Relaxed structures from a DFT study of interstitial Al at the 30° Shockley partial in Si (Fd-3m)

They can include metastable forms and reference structures, such as a clean host or a free molecule. Learned potentials proposed many of the starting structures, and made any amorphous part.

The defect in the dipole's cell (AlSi576, net moment 1 μB), relaxed in r2SCAN:
577
Lattice="20.5541 -18.8822 0.9265 19.5229 18.8822 -0.7957 0 0 15.3992" pbc="T T T"
Si 11.993 9.027 -0.316
Si 27.567 9.825 -0.268
Si 16.499 5.89 -0.153
Si 25.38 6.674 -0.184
Si 25.361 9.023 -0.19
Si 14.232 9.81 -0.202
Si 14.261 12.179 -0.178
Si 21.016 2.743 -0.054
Si 16.55 3.534 -0.088
Si 23.223 3.534 -0.081
Si 23.17 5.886 -0.133
Si 18.724 6.67 -0.128
Si 18.706 9.026 -0.141
Si 20.93 9.809 -0.138
Si 20.939 12.165 -0.107
Si 16.502 12.954 -0.115
Si 23.159 12.951 -0.134
Si 23.194 15.307 -0.066
Si 16.562 15.313 -0.04
Si 18.804 16.109 -0.016
Si 12.38 -0.41 0.141
Si 18.914 -0.396 0.078
Si 14.552 0.39 0.068
Si 21.118 0.39 0.055
Si 12.424 -2.778 0.266
Si 25.751 -2.749 0.25
Si 28.083 -6.67 0.405
Si 10.289 -6.034 0.435
Si 10.285 -3.725 0.436
Si 30.315 -3.481 0.446
Si 30.327 -5.878 0.52
Si 8.049 -6.725 0.554
Si 5.878 -2.772 0.671
Si 32.595 -2.719 0.824
Si 5.954 -0.391 0.849
Si 3.79 0.411 0.941
Si 39.556 -0.406 1.071
Si 37.368 0.403 1.122
Si 4.066 2.765 1.164
Si 6.335 3.53 1.245
Si 32.889 -0.357 1.307
Si 6.378 5.895 1.321
Si 33.123 3.605 1.431
Si 33.136 5.946 1.478
Si 8.628 6.647 1.521
Si 30.915 2.868 1.648
Si 28.701 6.714 1.602
Si 28.689 9.054 1.627
Si 10.88 9.83 1.587
Si 9.187 -0.623 1.718
Si 10.951 2.695 1.681
Si 13.136 5.879 1.681
Si 26.504 5.896 1.726
Si 15.357 9.031 1.736
Si 24.252 9.802 1.745
Si 24.345 2.747 1.842
Si 13.175 3.516 1.762
Si 26.543 3.542 1.773
Si 19.841 5.883 1.805
Si 15.366 6.669 1.757
Si 22.058 6.667 1.794
Si 22.037 9.019 1.783
Si 17.589 9.811 1.781
Si 17.608 12.17 1.813
Si 24.254 12.151 1.773
Si 19.837 12.955 1.828
Si 28.869 -0.393 1.898
Si 24.469 0.394 1.933
Si 17.678 2.746 1.859
Si 19.895 3.529 1.862
Si 19.889 15.312 1.901
Si 22.114 16.109 1.883
Si 15.598 -0.399 2.041
Si 22.266 -0.4 1.973
Si 11.247 0.368 2.038
Si 17.802 0.393 2.001
Si 17.967 -16.11 2.097
Si 20.193 -15.316 2.079
Si 20.178 -3.534 2.113
Si 15.727 -2.753 2.128
Si 22.395 -2.751 2.118
Si 20.242 -12.959 2.152
Si 15.824 -12.157 2.204
Si 22.472 -12.176 2.169
Si 15.823 -9.807 2.229
Si 22.489 -9.817 2.198
Si 18.039 -9.025 2.193
Si 24.722 -9.04 2.247
Si 18.017 -6.672 2.18
Si 24.711 -6.677 2.224
Si 13.572 -5.905 2.243
Si 20.234 -5.889 2.171
Si 13.529 -3.552 2.192
Si 26.898 -3.531 2.214
Si 11.388 -9.065 2.347
Si 26.944 -5.891 2.303
Si 9.171 -2.883 2.328
Si 29.13 -2.725 2.308
Si 30.928 0.624 2.332
Si 29.202 -9.853 2.405
Si 11.376 -6.726 2.37
Si 31.457 -6.674 2.478
Si 6.943 -5.955 2.498
Si 6.962 -3.616 2.546
Si 33.7 -5.901 2.662
Si 33.754 -3.532 2.749
Si 7.257 0.366 2.699
Si 36.022 -2.769 2.821
Si 2.721 -0.404 2.86
Si 0.531 0.402 2.914
Si 36.302 -0.416 3.042
Si 34.151 0.416 3.191
Si 7.479 2.706 3.152
Si 34.208 2.79 3.321
Si 32.03 6.717 3.422
Si 9.75 3.433 3.538
Si 29.793 3.712 3.538
Si 9.754 5.824 3.479
Si 29.79 6.022 3.537
Si 11.995 9.024 3.539
Si 11.99 6.645 3.582
Si 14.23 9.816 3.649
Si 27.581 9.811 3.579
Si 14.317 2.737 3.727
Si 27.654 2.772 3.697
Si 16.493 5.886 3.697
Si 23.18 5.884 3.715
Si 18.719 6.668 3.722
Si 25.391 6.675 3.66
Si 18.705 9.025 3.708
Si 25.368 9.025 3.657
Si 20.929 9.81 3.711
Si 14.254 12.188 3.676
Si 20.945 12.167 3.741
Si 16.497 12.957 3.741
Si 23.167 12.954 3.713
Si 27.712 0.405 3.816
Si 21.024 2.744 3.794
Si 16.542 3.528 3.764
Si 23.231 3.53 3.766
Si 16.553 15.316 3.822
Si 23.216 15.311 3.779
Si 18.792 16.109 3.842
Si 18.953 -0.394 3.917
Si 25.535 -0.399 3.893
Si 14.44 0.387 3.948
Si 21.156 0.392 3.894
Si 21.278 -16.113 3.998
Si 16.894 -15.303 4.048
Si 23.52 -15.32 4.023
Si 19.057 -2.748 4.027
Si 12.228 -0.428 4.047
Si 23.578 -12.96 4.097
Si 16.922 -12.949 4.113
Si 19.142 -12.166 4.086
Si 19.148 -9.811 4.115
Si 21.372 -9.03 4.12
Si 21.353 -6.674 4.104
Si 16.904 -5.89 4.106
Si 23.579 -5.896 4.133
Si 16.85 -3.538 4.053
Si 23.526 -3.539 4.063
Si 12.417 -2.774 4.123
Si 25.748 -2.746 4.103
Si 25.82 -12.187 4.163
Si 12.51 -9.833 4.242
Si 25.846 -9.82 4.185
Si 14.714 -9.028 4.164
Si 14.694 -6.678 4.156
Si 28.086 -9.041 4.302
Si 28.094 -6.661 4.254
Si 10.245 -5.914 4.291
Si 10.226 -3.553 4.3
Si 30.351 -3.461 4.295
Si 8.046 -6.725 4.404
Si 30.334 -5.848 4.358
Si 5.919 -2.791 4.513
Si 6.133 -0.429 4.637
Si 32.631 -2.731 4.665
Si 3.926 0.393 4.747
Si 30.931 0.618 4.78
Si 39.501 -0.406 4.96
Si 37.31 0.4 5.027
Si 4.085 2.757 5.003
Si 32.985 -0.402 5.056
Si 6.349 3.52 5.078
Si 6.387 5.888 5.162
Si 33.133 3.624 5.263
Si 33.141 5.96 5.328
Si 30.931 2.88 5.381
Si 8.633 6.646 5.365
Si 10.876 9.84 5.435
Si 10.924 2.68 5.546
Si 13.128 5.867 5.536
Si 28.695 6.723 5.498
Si 28.688 9.06 5.499
Si 13.16 3.5 5.617
Si 26.538 3.546 5.623
Si 26.499 5.9 5.582
Si 15.36 6.663 5.607
Si 22.059 6.667 5.638
Si 15.355 9.027 5.584
Si 22.036 9.019 5.63
Si 17.589 9.807 5.63
Si 24.251 9.801 5.591
Si 24.25 12.149 5.625
Si 28.973 -0.365 5.689
Si 17.682 2.747 5.705
Si 24.341 2.747 5.699
Si 19.897 3.53 5.708
Si 19.843 5.884 5.652
Si 17.611 12.167 5.66
Si 19.841 12.954 5.675
Si 19.897 15.312 5.746
Si 22.124 16.11 5.724
Si 15.63 -0.4 5.846
Si 22.25 -0.4 5.845
Si 17.825 0.395 5.821
Si 24.448 0.393 5.815
Si 20.187 -15.315 5.938
Si 17.959 -16.112 5.959
Si 20.238 -12.958 6.005
Si 22.468 -12.171 6.022
Si 22.489 -9.812 6.049
Si 18.041 -9.022 6.045
Si 18.016 -6.67 6.034
Si 20.233 -5.888 6.023
Si 13.535 -3.555 6.041
Si 20.176 -3.534 5.964
Si 15.732 -2.753 5.97
Si 22.393 -2.752 5.969
Si 11.092 0.349 5.987
Si 15.829 -12.15 6.052
Si 15.825 -9.802 6.08
Si 24.723 -9.033 6.097
Si 24.716 -6.67 6.073
Si 13.577 -5.907 6.085
Si 26.951 -5.88 6.149
Si 26.918 -3.512 6.061
Si 29.153 -2.694 6.136
Si 11.388 -9.067 6.172
Si 11.38 -6.73 6.171
Si 29.203 -9.853 6.253
Si 31.447 -6.66 6.325
Si 9.145 -2.873 6.305
Si 6.937 -5.958 6.352
Si 6.945 -3.621 6.424
Si 33.691 -5.898 6.522
Si 33.734 -3.53 6.607
Si 35.996 -2.763 6.68
Si 2.78 -0.403 6.659
Si 0.587 0.401 6.727
Si 7.095 0.395 6.651
Si 36.162 -0.4 6.936
Si 9.145 -0.62 6.961
Si 7.451 2.725 7.022
Si 33.958 0.423 7.059
Si 34.162 2.786 7.17
Si 9.747 5.83 7.332
Si 32.029 6.723 7.274
Si 9.735 3.442 7.394
Si 29.842 3.562 7.376
Si 29.827 5.919 7.383
Si 11.985 6.649 7.431
Si 11.993 9.029 7.385
Si 27.567 9.826 7.43
Si 27.655 2.771 7.542
Si 16.499 5.891 7.546
Si 25.378 6.679 7.508
Si 25.36 9.026 7.506
Si 14.232 9.811 7.498
Si 14.258 12.179 7.522
Si 27.827 0.424 7.614
Si 14.331 2.735 7.574
Si 21.015 2.743 7.645
Si 16.549 3.534 7.611
Si 23.221 3.534 7.615
Si 23.17 5.886 7.564
Si 18.724 6.67 7.571
Si 18.707 9.026 7.558
Si 20.93 9.809 7.561
Si 20.94 12.165 7.592
Si 16.5 12.954 7.585
Si 23.159 12.951 7.565
Si 23.195 15.307 7.634
Si 25.621 -0.394 7.722
Si 21.117 0.389 7.749
Si 16.559 15.314 7.662
Si 18.802 16.109 7.685
Si 21.292 -16.113 7.842
Si 12.381 -0.411 7.84
Si 18.913 -0.396 7.775
Si 14.552 0.389 7.768
Si 16.865 -15.314 7.901
Si 23.532 -15.322 7.863
Si 23.583 -12.962 7.941
Si 19.134 -12.171 7.938
Si 16.841 -3.535 7.904
Si 23.531 -3.534 7.911
Si 19.048 -2.748 7.877
Si 25.756 -2.743 7.947
Si 16.911 -12.956 7.964
Si 25.826 -12.193 8.007
Si 19.147 -9.814 7.965
Si 25.847 -9.823 8.032
Si 14.709 -9.029 8.016
Si 21.372 -9.03 7.97
Si 14.684 -6.68 8.009
Si 21.356 -6.673 7.954
Si 16.895 -5.889 7.958
Si 23.583 -5.891 7.982
Si 12.424 -2.778 7.966
Si 12.494 -9.814 8.095
Si 28.088 -6.66 8.105
Si 10.289 -6.034 8.134
Si 10.286 -3.726 8.135
Si 30.326 -3.443 8.149
Si 28.085 -9.04 8.15
Si 30.322 -5.835 8.209
Si 8.049 -6.725 8.252
Si 5.879 -2.773 8.37
Si 32.597 -2.716 8.529
Si 5.957 -0.392 8.547
Si 3.795 0.411 8.639
Si 39.55 -0.406 8.772
Si 37.358 0.4 8.827
Si 4.068 2.765 8.863
Si 6.335 3.531 8.944
Si 32.826 -0.377 8.988
Si 6.379 5.895 9.02
Si 33.117 3.612 9.134
Si 33.135 5.951 9.179
Si 8.628 6.648 9.219
Si 30.905 2.887 9.34
Si 28.696 6.724 9.305
Si 28.688 9.061 9.329
Si 10.875 9.842 9.282
Si 9.188 -0.624 9.416
Si 10.951 2.694 9.38
Si 13.137 5.878 9.38
Si 26.497 5.912 9.421
Si 15.357 9.032 9.436
Si 24.253 9.803 9.443
Si 24.341 2.751 9.539
Si 13.175 3.516 9.461
Si 26.534 3.564 9.462
Si 19.841 5.883 9.504
Si 15.367 6.669 9.456
Si 22.058 6.668 9.491
Si 22.037 9.02 9.482
Si 17.59 9.811 9.48
Si 17.608 12.17 9.511
Si 24.254 12.151 9.471
Si 19.837 12.955 9.527
Si 28.826 -0.371 9.613
Si 24.459 0.398 9.623
Si 17.678 2.746 9.558
Si 19.895 3.529 9.56
Si 19.889 15.311 9.601
Si 22.115 16.108 9.582
Si 15.598 -0.399 9.74
Si 22.259 -0.398 9.668
Si 11.248 0.368 9.737
Si 17.802 0.393 9.699
Si 17.966 -16.114 9.798
Si 20.192 -15.318 9.78
Si 20.176 -3.533 9.81
Si 15.727 -2.753 9.828
Si 22.392 -2.749 9.813
Si 20.241 -12.96 9.852
Si 15.823 -12.154 9.905
Si 22.471 -12.177 9.869
Si 15.823 -9.805 9.929
Si 22.488 -9.817 9.898
Si 18.039 -9.024 9.893
Si 24.721 -9.038 9.946
Si 18.017 -6.671 9.88
Si 24.709 -6.676 9.923
Si 13.572 -5.904 9.943
Si 20.234 -5.888 9.87
Si 13.529 -3.551 9.892
Si 26.899 -3.523 9.915
Si 30.888 0.624 9.92
Si 11.388 -9.062 10.048
Si 26.941 -5.887 10.002
Si 9.171 -2.884 10.027
Si 29.12 -2.694 10.003
Si 29.201 -9.851 10.104
Si 11.376 -6.724 10.071
Si 31.448 -6.657 10.169
Si 6.943 -5.956 10.197
Si 6.963 -3.617 10.245
Si 33.697 -5.903 10.364
Si 33.741 -3.537 10.438
Si 7.259 0.365 10.398
Si 36.01 -2.772 10.52
Si 2.725 -0.405 10.556
Si 0.538 0.401 10.608
Si 36.28 -0.417 10.745
Si 34.111 0.384 10.848
Si 7.48 2.706 10.852
Si 34.198 2.765 11.011
Si 32.028 6.718 11.123
Si 9.75 3.433 11.237
Si 29.791 3.72 11.235
Si 9.754 5.824 11.178
Si 29.788 6.029 11.238
Si 11.993 9.028 11.233
Si 11.989 6.647 11.278
Si 14.23 9.815 11.35
Si 27.581 9.812 11.282
Si 14.318 2.736 11.427
Si 27.638 2.806 11.387
Si 16.494 5.885 11.397
Si 23.179 5.888 11.414
Si 18.72 6.668 11.422
Si 25.388 6.681 11.36
Si 18.706 9.025 11.407
Si 25.366 9.03 11.358
Si 20.93 9.81 11.41
Si 14.253 12.185 11.376
Si 20.945 12.167 11.44
Si 16.496 12.955 11.439
Si 23.168 12.953 11.413
Si 27.651 0.45 11.465
Si 21.023 2.745 11.494
Si 16.543 3.527 11.464
Si 23.23 3.535 11.464
Si 16.549 15.314 11.518
Si 23.216 15.31 11.478
Si 18.79 16.108 11.539
Si 18.952 -0.393 11.617
Si 25.502 -0.395 11.593
Si 14.441 0.387 11.648
Si 21.155 0.393 11.593
Si 21.28 -16.114 11.696
Si 16.883 -15.313 11.745
Si 23.521 -15.32 11.721
Si 19.057 -2.747 11.726
Si 12.228 -0.428 11.747
Si 16.918 -12.957 11.811
Si 23.578 -12.961 11.796
Si 19.138 -12.17 11.786
Si 19.146 -9.814 11.815
Si 21.37 -9.031 11.819
Si 21.351 -6.674 11.804
Si 16.904 -5.89 11.806
Si 23.577 -5.895 11.832
Si 16.85 -3.538 11.752
Si 23.519 -3.538 11.761
Si 12.417 -2.774 11.823
Si 25.736 -2.738 11.796
Si 25.82 -12.187 11.862
Si 12.51 -9.832 11.944
Si 25.844 -9.819 11.884
Si 14.714 -9.027 11.864
Si 14.694 -6.678 11.856
Si 28.084 -9.04 12.001
Si 28.09 -6.66 11.953
Si 10.245 -5.913 11.992
Si 10.226 -3.552 12
Si 30.336 -3.451 11.992
Si 8.046 -6.724 12.106
Si 30.328 -5.842 12.059
Si 5.919 -2.791 12.212
Si 6.134 -0.429 12.336
Si 32.619 -2.738 12.364
Si 3.927 0.393 12.445
Si 30.91 0.607 12.377
Si 39.508 -0.407 12.65
Si 37.321 0.399 12.71
Si 4.085 2.757 12.703
Si 32.956 -0.409 12.756
Si 6.348 3.52 12.777
Si 6.387 5.888 12.861
Si 33.127 3.604 12.954
Si 33.137 5.945 13.024
Si 30.923 2.853 13.067
Si 8.633 6.645 13.064
Si 10.876 9.837 13.131
Si 10.923 2.681 13.245
Si 13.127 5.869 13.233
Si 28.696 6.721 13.202
Si 28.688 9.058 13.202
Si 28.914 -0.358 13.322
Si 13.159 3.501 13.316
Si 26.533 3.56 13.323
Si 26.496 5.909 13.283
Si 15.36 6.662 13.306
Si 22.059 6.667 13.339
Si 15.355 9.026 13.284
Si 22.036 9.019 13.331
Si 17.589 9.806 13.33
Si 24.252 9.8 13.294
Si 24.25 12.148 13.327
Si 17.683 2.747 13.405
Si 24.339 2.752 13.398
Si 19.898 3.53 13.408
Si 19.843 5.884 13.352
Si 17.612 12.166 13.358
Si 19.841 12.954 13.374
Si 19.896 15.311 13.443
Si 22.124 16.109 13.422
Si 15.631 -0.4 13.546
Si 22.243 -0.399 13.547
Si 17.826 0.395 13.522
Si 24.436 0.399 13.519
Si 20.187 -15.316 13.635
Si 17.96 -16.114 13.653
Si 20.238 -12.959 13.704
Si 15.824 -12.157 13.75
Si 22.468 -12.172 13.721
Si 22.488 -9.813 13.748
Si 18.039 -9.025 13.744
Si 18.015 -6.672 13.734
Si 20.232 -5.889 13.723
Si 13.535 -3.555 13.741
Si 20.175 -3.535 13.664
Si 15.732 -2.753 13.67
Si 22.39 -2.751 13.669
Si 11.091 0.349 13.687
Si 15.822 -9.807 13.779
Si 24.722 -9.034 13.797
Si 24.714 -6.671 13.773
Si 13.577 -5.907 13.785
Si 26.893 -3.517 13.754
Si 29.129 -2.704 13.835
Si 11.388 -9.067 13.872
Si 11.38 -6.73 13.871
Si 26.949 -5.885 13.85
Si 29.202 -9.854 13.951
Si 31.448 -6.664 14.02
Si 9.144 -2.872 14.005
Si 6.936 -5.958 14.053
Si 6.944 -3.621 14.124
Si 33.692 -5.899 14.224
Si 33.733 -3.529 14.3
Si 35.999 -2.764 14.378
Si 2.78 -0.403 14.357
Si 0.588 0.4 14.422
Si 7.093 0.395 14.351
Si 36.192 -0.402 14.621
Si 9.143 -0.62 14.661
Si 33.992 0.416 14.743
Si 7.45 2.725 14.722
Si 34.165 2.781 14.865
Si 9.747 5.83 15.032
Si 32.029 6.714 14.97
Si 9.734 3.442 15.093
Si 29.848 3.534 15.075
Si 29.831 5.901 15.082
Si 11.985 6.648 15.13
Al 30.764 -0.649 15.195
Si 27.652 2.772 15.236
Si 27.81 0.425 15.304
Si 14.331 2.737 15.273
Si 25.606 -0.402 15.421
Si 21.291 -16.114 15.539
Si 16.866 -15.317 15.597
Si 23.532 -15.323 15.562
Si 23.582 -12.964 15.64
Si 19.134 -12.172 15.637
Si 16.842 -3.536 15.604
Si 23.527 -3.537 15.612
Si 19.049 -2.749 15.578
Si 16.911 -12.959 15.662
Si 25.825 -12.195 15.707
Si 19.147 -9.815 15.665
Si 25.845 -9.827 15.732
Si 14.708 -9.033 15.714
Si 21.371 -9.031 15.67
Si 14.683 -6.683 15.708
Si 21.355 -6.674 15.653
Si 16.894 -5.89 15.657
Si 23.582 -5.894 15.682
Si 12.494 -9.82 15.793
Si 28.084 -9.047 15.85
